Relaxed structures: P4/mmm MnIr(112) on Pm-3m TmMg(110)

1 cell of MnIr(112) on 1 of TmMg(110), with [1-10] along [001]; the film is strained by +0.1% and −3.2% in the plane and +1.7% along its normal. The learned potential PET-MAD placed the film on the substrate, for up to three pairs of terminations. DFT then relaxed up to 6 Å on each side of the interface, with the rest of the substrate held and the rest of the film rigid, and the same atoms of each slab alone.

The interface (9 Ir, 5 Mg, 9 Mn and 5 Tm atoms), relaxed in r2SCAN+rVV10:
28
Lattice="3.7361 0 0 0 5.2836 0 0 0 38.4" pbc="T T F"
Mg 1.867 2.632 7.279
Tm 3.735 5.273 7.43
Tm 3.731 2.64 9.973
Mg 1.868 0 10.055
Tm 0 0 12.711
Mg 1.868 2.642 12.711
Tm 0 2.635 15.241
Mg 1.868 5.261 15.514
Mg 1.868 2.902 17.848
Tm 0 0.153 18.471
Ir 1.869 4.33 20.161
Mn 1.868 1.723 20.328
Ir 0 0.441 21.524
Mn 0 3.1 21.55
Ir 1.868 1.844 22.927
Mn 1.869 4.504 22.934
Mn 0.001 0.614 24.242
Ir 0 3.249 24.253
Mn 1.869 2.014 25.585
Ir 1.869 4.656 25.585
Ir 0.001 0.785 26.923
Mn 0.001 3.427 26.923
Ir 1.869 2.198 28.261
Mn 1.869 4.84 28.261
Mn 0.001 0.969 29.598
Ir 0.001 3.611 29.598
Mn 1.869 2.382 30.936
Ir 1.869 5.024 30.936

The slab of Pm-3m TmMg(110) alone (5 Mg and 5 Tm atoms), relaxed in r2SCAN+rVV10:
10
Lattice="3.7361 0 0 0 5.2836 0 0 0 24" pbc="T T F"
Mg 1.867 2.632 6.567
Tm 3.735 5.273 6.718
Mg 1.868 0 9.343
Tm 3.731 2.64 9.261
Tm 0 0 11.999
Mg 1.868 2.642 11.999
Mg 1.868 0.001 14.551
Tm 0 2.642 14.767
Tm 0 0 17.106
Mg 1.868 2.642 17.465

The strained slab of P4/mmm MnIr(112) alone (9 Ir and 9 Mn atoms), relaxed in r2SCAN+rVV10:
18
Lattice="3.7361 0 0 0 5.2836 0 0 0 24" pbc="T T F"
Mn 1.87 1.808 6.642
Ir 1.87 4.426 6.811
Ir 0.002 0.537 7.972
Mn 0.002 3.176 8.023
Ir 1.87 1.947 9.36
Mn 1.87 4.596 9.36
Mn 0.002 0.713 10.664
Ir 0.002 3.346 10.691
Mn 1.87 2.107 12
Ir 1.87 4.749 12
Ir 0.002 0.878 13.338
Mn 0.002 3.52 13.338
Ir 1.87 2.291 14.675
Mn 1.87 4.933 14.675
Mn 0.002 1.062 16.013
Ir 0.002 3.704 16.013
Mn 1.87 2.475 17.351
Ir 1.87 5.117 17.351
